Relaxed structures from a DFT study of Ru(chd)(CO)3 adsorbed on Ru/Si-terminated CsCl-type RuSi(110)

They can include metastable forms and reference structures, such as a clean host or a free molecule. Learned potentials proposed many of the starting structures, and made any amorphous part.

A slab (C9H8O3Ru57Si56), relaxed in rev-vdW-DF2 with the first 56 atoms held:
133
Lattice="14.3579 0 0 -4.786 11.8446 0 0 0 27.5" pbc="T T F"
Si 3.59 0 6
Si 10.768 0 6
Ru 1.196 0.846 6
Ru 8.375 0.846 6
Si 5.982 1.692 6
Si 13.161 1.692 6
Ru 3.59 2.538 6
Ru 10.768 2.538 6
Si 1.196 3.384 6
Si 8.375 3.384 6
Ru -1.196 4.23 6
Ru 5.982 4.23 6
Si 3.59 5.076 6
Si 10.768 5.076 6
Ru 1.196 5.922 6
Ru 8.375 5.922 6
Si -1.196 6.768 6
Si 5.982 6.768 6
Ru 3.59 7.614 6
Ru 10.768 7.614 6
Si 1.197 8.46 6
Si 8.375 8.46 6
Ru -1.196 9.306 6
Ru 5.982 9.306 6
Si -3.59 10.152 6
Si 3.59 10.152 6
Ru 1.197 10.999 6
Ru 8.375 10.999 6
Si 0 0 8.072
Si 7.179 0 8.072
Ru 4.786 0.846 8.072
Ru 11.965 0.846 8.072
Si 2.393 1.692 8.072
Si 9.572 1.692 8.072
Ru 0 2.538 8.072
Ru 7.179 2.538 8.072
Si 4.786 3.384 8.072
Si 11.965 3.384 8.072
Ru 2.393 4.23 8.072
Ru 9.572 4.23 8.072
Si 0 5.076 8.072
Si 7.179 5.076 8.072
Ru -2.393 5.922 8.072
Ru 4.786 5.922 8.072
Si 2.393 6.768 8.072
Si 9.572 6.768 8.072
Ru 0 7.614 8.072
Ru 7.179 7.614 8.072
Si -2.393 8.46 8.072
Si 4.786 8.46 8.072
Ru 2.393 9.306 8.072
Ru 9.572 9.306 8.072
Si 0 10.152 8.072
Si 7.179 10.152 8.072
Ru -2.393 10.999 8.072
Ru 4.786 10.999 8.072
Ru 1.198 0.844 10.086
Ru 8.373 0.847 10.085
Ru 3.59 2.538 10.087
Ru 10.769 2.538 10.085
Ru -1.194 4.229 10.086
Ru 5.982 4.232 10.086
Ru 1.195 5.926 10.091
Ru 8.377 5.923 10.085
Ru 3.587 7.615 10.088
Ru 10.771 7.615 10.087
Ru -1.196 9.308 10.089
Ru 5.981 9.305 10.086
Ru 1.198 10.995 10.089
Ru 8.374 10.999 10.085
Si 3.589 0.002 10.187
Si 10.769 0.001 10.184
Si 5.983 1.694 10.185
Si 13.161 1.691 10.186
Si 1.198 3.381 10.185
Si 8.376 3.385 10.186
Si 3.592 5.076 10.186
Si 10.768 5.075 10.183
Si -1.196 6.77 10.186
Si 5.983 6.768 10.187
Si 1.198 8.461 10.19
Si 8.375 8.46 10.184
Si -3.59 10.153 10.186
Si 3.59 10.153 10.186
Ru 4.79 0.847 12.124
Ru 11.964 0.847 12.124
Ru 0.001 2.532 12.123
Ru 7.179 2.542 12.124
Ru 2.394 4.23 12.123
Ru 9.574 4.231 12.124
Ru 4.786 5.924 12.126
Ru 11.964 5.915 12.123
Ru -0.006 7.62 12.133
Ru 7.184 7.614 12.124
Ru 2.401 9.308 12.129
Ru 9.567 9.305 12.123
Ru -2.394 11 12.126
Ru 4.79 11.003 12.122
Si 7.186 0.009 12.285
Si 2.396 1.693 12.288
Si 9.573 1.695 12.29
Si 4.787 3.386 12.29
Si 11.963 3.38 12.293
Si -0.004 5.07 12.26
Si 7.181 5.08 12.288
Si 2.391 6.763 12.273
Si 9.575 6.767 12.296
Si -2.406 8.45 12.272
Si 4.801 8.465 12.282
Si 0.003 10.159 12.264
Si 7.178 10.154 12.294
Si 9.566 11.841 12.287
H 0.604 5.618 14.991
H -1.891 6.182 14.952
O 2.377 9.122 15.401
O -2.082 10.133 15.513
C 1.387 8.675 15.797
C 0.057 5.839 15.91
C -1.329 6.152 15.892
C -1.357 9.3 15.853
Ru -0.209 7.933 16.564
H 11.467 6.964 17.138
H 1.789 5.913 17.192
C 0.697 5.979 17.186
C -1.876 6.555 17.156
C -0.017 8.686 18.309
C 0.003 5.454 18.43
C -1.501 5.788 18.41
H 0.156 4.361 18.486
H 12.254 4.863 18.453
H 0.485 5.877 19.323
H -1.781 6.378 19.295
O 0.086 9.068 19.393

A slab (C9H8O3Ru57Si56), relaxed in rev-vdW-DF2 with the first 56 atoms held:
133
Lattice="14.3579 0 0 -4.786 11.8446 0 0 0 27.5" pbc="T T F"
Si 3.59 0 6
Si 10.768 0 6
Ru 1.196 0.846 6
Ru 8.375 0.846 6
Si 5.982 1.692 6
Si 13.161 1.692 6
Ru 3.59 2.538 6
Ru 10.768 2.538 6
Si 1.196 3.384 6
Si 8.375 3.384 6
Ru -1.196 4.23 6
Ru 5.982 4.23 6
Si 3.59 5.076 6
Si 10.768 5.076 6
Ru 1.196 5.922 6
Ru 8.375 5.922 6
Si -1.196 6.768 6
Si 5.982 6.768 6
Ru 3.59 7.614 6
Ru 10.768 7.614 6
Si 1.197 8.46 6
Si 8.375 8.46 6
Ru -1.196 9.306 6
Ru 5.982 9.306 6
Si -3.59 10.152 6
Si 3.59 10.152 6
Ru 1.197 10.999 6
Ru 8.375 10.999 6
Si 0 0 8.072
Si 7.179 0 8.072
Ru 4.786 0.846 8.072
Ru 11.965 0.846 8.072
Si 2.393 1.692 8.072
Si 9.572 1.692 8.072
Ru 0 2.538 8.072
Ru 7.179 2.538 8.072
Si 4.786 3.384 8.072
Si 11.965 3.384 8.072
Ru 2.393 4.23 8.072
Ru 9.572 4.23 8.072
Si 0 5.076 8.072
Si 7.179 5.076 8.072
Ru -2.393 5.922 8.072
Ru 4.786 5.922 8.072
Si 2.393 6.768 8.072
Si 9.572 6.768 8.072
Ru 0 7.614 8.072
Ru 7.179 7.614 8.072
Si -2.393 8.46 8.072
Si 4.786 8.46 8.072
Ru 2.393 9.306 8.072
Ru 9.572 9.306 8.072
Si 0 10.152 8.072
Si 7.179 10.152 8.072
Ru -2.393 10.999 8.072
Ru 4.786 10.999 8.072
Ru 8.369 0.849 10.093
Ru 1.199 0.851 10.086
Ru 3.599 2.528 10.097
Ru 10.765 2.534 10.085
Ru -1.198 4.228 10.085
Ru 5.985 4.223 10.094
Ru 1.196 5.92 10.086
Ru 8.37 5.924 10.085
Ru 3.589 7.615 10.086
Ru 10.769 7.614 10.082
Ru -1.192 9.305 10.087
Ru 5.982 9.31 10.085
Ru 1.188 11.01 10.098
Ru 8.378 11.001 10.084
Si 10.772 0 10.185
Si 5.985 1.694 10.195
Si 13.161 1.692 10.185
Si 1.194 3.385 10.186
Si 8.376 3.384 10.187
Si 3.586 5.08 10.185
Si 10.77 5.078 10.18
Si -1.197 6.766 10.186
Si 5.981 6.775 10.184
Si 1.197 8.456 10.185
Si 8.376 8.463 10.186
Si 3.592 10.15 10.185
Si -3.591 10.15 10.18
Si -1.2 11.842 10.189
Ru 11.97 0.844 12.123
Ru -0.007 2.539 12.125
Ru 7.19 2.542 12.145
Ru 2.389 4.23 12.124
Ru 9.579 4.239 12.12
Ru 4.789 5.927 12.121
Ru 11.962 5.921 12.122
Ru 0.001 7.606 12.124
Ru 7.177 7.626 12.123
Ru 2.39 9.306 12.122
Ru 9.575 9.304 12.122
Ru -2.404 10.989 12.12
Ru 4.791 11.001 12.124
Ru 4.78 0.845 12.156
Si 4.776 3.398 12.242
Si 2.406 11.838 12.243
Si 2.371 1.687 12.269
Si 9.595 1.701 12.277
Si 11.963 3.387 12.298
Si -0.007 5.07 12.29
Si 7.198 5.102 12.259
Si 2.397 6.766 12.292
Si 9.574 6.772 12.298
Si -2.397 8.453 12.295
Si 4.785 8.466 12.293
Si -0.014 10.133 12.267
Si 7.187 10.159 12.293
Si 9.567 11.837 12.297
H 4.836 0.958 14.317
H 1.771 11.397 14.927
H 6.541 4.139 15.007
C 5.033 1.033 15.44
H 8.639 2.731 15.393
C 6.476 3.106 15.35
C 7.643 2.32 15.57
H 4.348 3.118 15.748
C 6.258 0.179 15.792
C 5.243 2.488 15.769
H 4.111 0.648 15.899
C 7.423 1.053 16.208
H 8.315 0.517 16.545
H 1.233 11.318 16.602
Ru 6.638 2.705 17.507
C 5.887 4.372 18.105
O 5.404 5.363 18.441
C 8.242 2.944 18.537
C 5.727 1.543 18.726
O 9.217 3.062 19.141
O 5.164 0.799 19.403

A slab (C9H8O3Ru57Si56), relaxed in rev-vdW-DF2 with the first 56 atoms held:
133
Lattice="14.3579 0 0 -4.786 11.8446 0 0 0 27.5" pbc="T T F"
Si 3.59 0 6
Si 10.768 0 6
Ru 1.196 0.846 6
Ru 8.375 0.846 6
Si 5.982 1.692 6
Si 13.161 1.692 6
Ru 3.59 2.538 6
Ru 10.768 2.538 6
Si 1.196 3.384 6
Si 8.375 3.384 6
Ru -1.196 4.23 6
Ru 5.982 4.23 6
Si 3.59 5.076 6
Si 10.768 5.076 6
Ru 1.196 5.922 6
Ru 8.375 5.922 6
Si -1.196 6.768 6
Si 5.982 6.768 6
Ru 3.59 7.614 6
Ru 10.768 7.614 6
Si 1.197 8.46 6
Si 8.375 8.46 6
Ru -1.196 9.306 6
Ru 5.982 9.306 6
Si -3.59 10.152 6
Si 3.59 10.152 6
Ru 1.197 10.999 6
Ru 8.375 10.999 6
Si 0 0 8.072
Si 7.179 0 8.072
Ru 4.786 0.846 8.072
Ru 11.965 0.846 8.072
Si 2.393 1.692 8.072
Si 9.572 1.692 8.072
Ru 0 2.538 8.072
Ru 7.179 2.538 8.072
Si 4.786 3.384 8.072
Si 11.965 3.384 8.072
Ru 2.393 4.23 8.072
Ru 9.572 4.23 8.072
Si 0 5.076 8.072
Si 7.179 5.076 8.072
Ru -2.393 5.922 8.072
Ru 4.786 5.922 8.072
Si 2.393 6.768 8.072
Si 9.572 6.768 8.072
Ru 0 7.614 8.072
Ru 7.179 7.614 8.072
Si -2.393 8.46 8.072
Si 4.786 8.46 8.072
Ru 2.393 9.306 8.072
Ru 9.572 9.306 8.072
Si 0 10.152 8.072
Si 7.179 10.152 8.072
Ru -2.393 10.999 8.072
Ru 4.786 10.999 8.072
Ru 1.198 0.846 10.086
Ru 8.375 0.845 10.087
Ru 3.591 2.537 10.088
Ru 10.768 2.538 10.086
Ru -1.196 4.23 10.086
Ru 5.981 4.231 10.088
Ru 1.198 5.921 10.088
Ru 8.375 5.921 10.085
Ru 3.589 7.615 10.087
Ru 10.768 7.614 10.085
Ru -1.195 9.306 10.086
Ru 5.982 9.307 10.086
Ru 1.196 11 10.087
Ru 8.375 10.999 10.085
Si 3.59 -0.001 10.186
Si 10.769 0.001 10.186
Si 5.982 1.691 10.185
Si 13.161 1.692 10.186
Si 1.195 3.384 10.185
Si 8.377 3.384 10.184
Si 3.59 5.076 10.183
Si 10.769 5.077 10.186
Si -1.197 6.768 10.186
Si 5.984 6.771 10.183
Si 1.196 8.461 10.186
Si 8.377 8.461 10.185
Si -3.59 10.152 10.185
Si 3.59 10.153 10.186
Ru 4.786 0.845 12.127
Ru 11.966 0.847 12.124
Ru -0.001 2.538 12.124
Ru 7.179 2.539 12.122
Ru 2.394 4.228 12.124
Ru 9.575 4.232 12.123
Ru -2.393 5.923 12.124
Ru 4.786 5.929 12.122
Ru 0 7.612 12.124
Ru 7.182 7.615 12.123
Ru 2.392 9.309 12.125
Ru 9.572 9.308 12.123
Ru -2.395 10.995 12.123
Ru 4.789 10.999 12.125
Si -0.001 -0.001 12.291
Si 7.185 0.002 12.283
Si 2.387 1.688 12.276
Si 9.575 1.693 12.288
Si 4.795 3.388 12.284
Si 11.966 3.385 12.29
Si -0.001 5.074 12.289
Si 7.18 5.081 12.273
Si 2.39 6.771 12.28
Si 9.575 6.772 12.292
Si -2.395 8.459 12.291
Si 4.789 8.465 12.286
Si -0.004 10.147 12.284
Si 7.182 10.153 12.29
H 2.859 4.076 14.783
H 4.722 5.824 14.797
O 4.712 0.719 15.542
O 7.991 3.858 15.704
C 3.26 4.471 15.725
C 4.294 5.442 15.734
C 4.858 1.801 15.921
C 6.885 3.731 16.009
Ru 5.068 3.579 16.617
H 2.228 3.089 17.021
C 2.894 3.957 17.014
C 4.816 5.765 17.032
H 5.723 6.376 17.054
H 1.743 5.404 18.1
H 3.427 6.992 18.112
C 2.732 4.918 18.177
C 3.854 5.976 18.186
C 5.451 3.111 18.431
H 2.723 4.351 19.12
H 4.41 5.945 19.134
O 5.626 2.884 19.549

A slab (C9H8O3Ru57Si56), relaxed in rev-vdW-DF2 with the first 56 atoms held:
133
Lattice="14.3579 0 0 -4.786 11.8446 0 0 0 27.5" pbc="T T F"
Si 3.59 0 6
Si 10.768 0 6
Ru 1.196 0.846 6
Ru 8.375 0.846 6
Si 5.982 1.692 6
Si 13.161 1.692 6
Ru 3.59 2.538 6
Ru 10.768 2.538 6
Si 1.196 3.384 6
Si 8.375 3.384 6
Ru -1.196 4.23 6
Ru 5.982 4.23 6
Si 3.59 5.076 6
Si 10.768 5.076 6
Ru 1.196 5.922 6
Ru 8.375 5.922 6
Si -1.196 6.768 6
Si 5.982 6.768 6
Ru 3.59 7.614 6
Ru 10.768 7.614 6
Si 1.197 8.46 6
Si 8.375 8.46 6
Ru -1.196 9.306 6
Ru 5.982 9.306 6
Si -3.59 10.152 6
Si 3.59 10.152 6
Ru 1.197 10.999 6
Ru 8.375 10.999 6
Si 0 0 8.072
Si 7.179 0 8.072
Ru 4.786 0.846 8.072
Ru 11.965 0.846 8.072
Si 2.393 1.692 8.072
Si 9.572 1.692 8.072
Ru 0 2.538 8.072
Ru 7.179 2.538 8.072
Si 4.786 3.384 8.072
Si 11.965 3.384 8.072
Ru 2.393 4.23 8.072
Ru 9.572 4.23 8.072
Si 0 5.076 8.072
Si 7.179 5.076 8.072
Ru -2.393 5.922 8.072
Ru 4.786 5.922 8.072
Si 2.393 6.768 8.072
Si 9.572 6.768 8.072
Ru 0 7.614 8.072
Ru 7.179 7.614 8.072
Si -2.393 8.46 8.072
Si 4.786 8.46 8.072
Ru 2.393 9.306 8.072
Ru 9.572 9.306 8.072
Si 0 10.152 8.072
Si 7.179 10.152 8.072
Ru -2.393 10.999 8.072
Ru 4.786 10.999 8.072
Ru 1.192 0.846 10.087
Ru 8.375 0.845 10.085
Ru 3.589 2.538 10.083
Ru 10.768 2.538 10.086
Ru -1.196 4.232 10.085
Ru 5.987 4.229 10.087
Ru 1.199 5.924 10.085
Ru 8.371 5.93 10.095
Ru 3.593 7.618 10.087
Ru 10.761 7.62 10.094
Ru -1.199 9.302 10.086
Ru 5.99 9.3 10.094
Ru 1.194 10.997 10.085
Ru 8.379 10.991 10.093
Si 3.589 0.001 10.182
Si 10.764 0.004 10.184
Si 5.981 1.691 10.187
Si 13.162 1.697 10.183
Si 1.197 3.385 10.187
Si 8.375 3.38 10.185
Si 3.589 5.074 10.182
Si 10.771 5.074 10.185
Si -1.194 6.768 10.186
Si 5.979 6.764 10.19
Si 1.195 8.46 10.186
Si 8.377 8.459 10.19
Si -3.586 10.155 10.189
Si 3.585 10.152 10.183
Ru 4.78 0.847 12.123
Ru 11.972 0.852 12.12
Ru -0.003 2.544 12.124
Ru 7.18 2.53 12.125
Ru 2.395 4.23 12.123
Ru 9.57 4.225 12.123
Ru -2.389 5.923 12.123
Ru 4.777 5.912 12.123
Ru 0.005 7.612 12.125
Ru 7.174 7.61 12.146
Ru 2.387 9.309 12.125
Ru 9.577 9.31 12.144
Ru -2.385 11.005 12.124
Ru 4.776 10.993 12.12
Si 9.583 6.752 12.245
Si 7.167 10.17 12.216
Si 0.016 0.016 12.284
Si 2.393 1.697 12.295
Si 9.573 1.685 12.286
Si 4.783 3.378 12.295
Si 11.964 3.39 12.292
Si 0.006 5.079 12.291
Si 7.167 5.061 12.277
Si 2.392 6.765 12.297
Si 4.763 8.447 12.279
Si -2.376 8.469 12.28
Si 0.001 10.156 12.298
Si 2.382 11.839 12.293
H 7.348 7.837 14.335
H 9.182 9.221 14.369
C 7.591 8.123 15.409
C 8.794 9.075 15.426
H 11.803 0.24 15.519
H 5.026 10.483 15.551
C 6.048 10.122 15.684
C 7.154 11.012 15.666
H 7.821 7.165 15.899
H 9.645 8.645 15.974
C 6.365 8.757 16.012
C 8.427 10.423 15.99
H 9.261 11.115 16.14
H 5.52 8.084 16.183
Ru 6.988 10.12 17.678
C 7.53 11.69 18.643
C 8.032 8.838 18.651
C 5.356 9.948 18.676
O 12.673 0.792 19.196
O 8.68 8.039 19.171
O 4.366 9.824 19.254
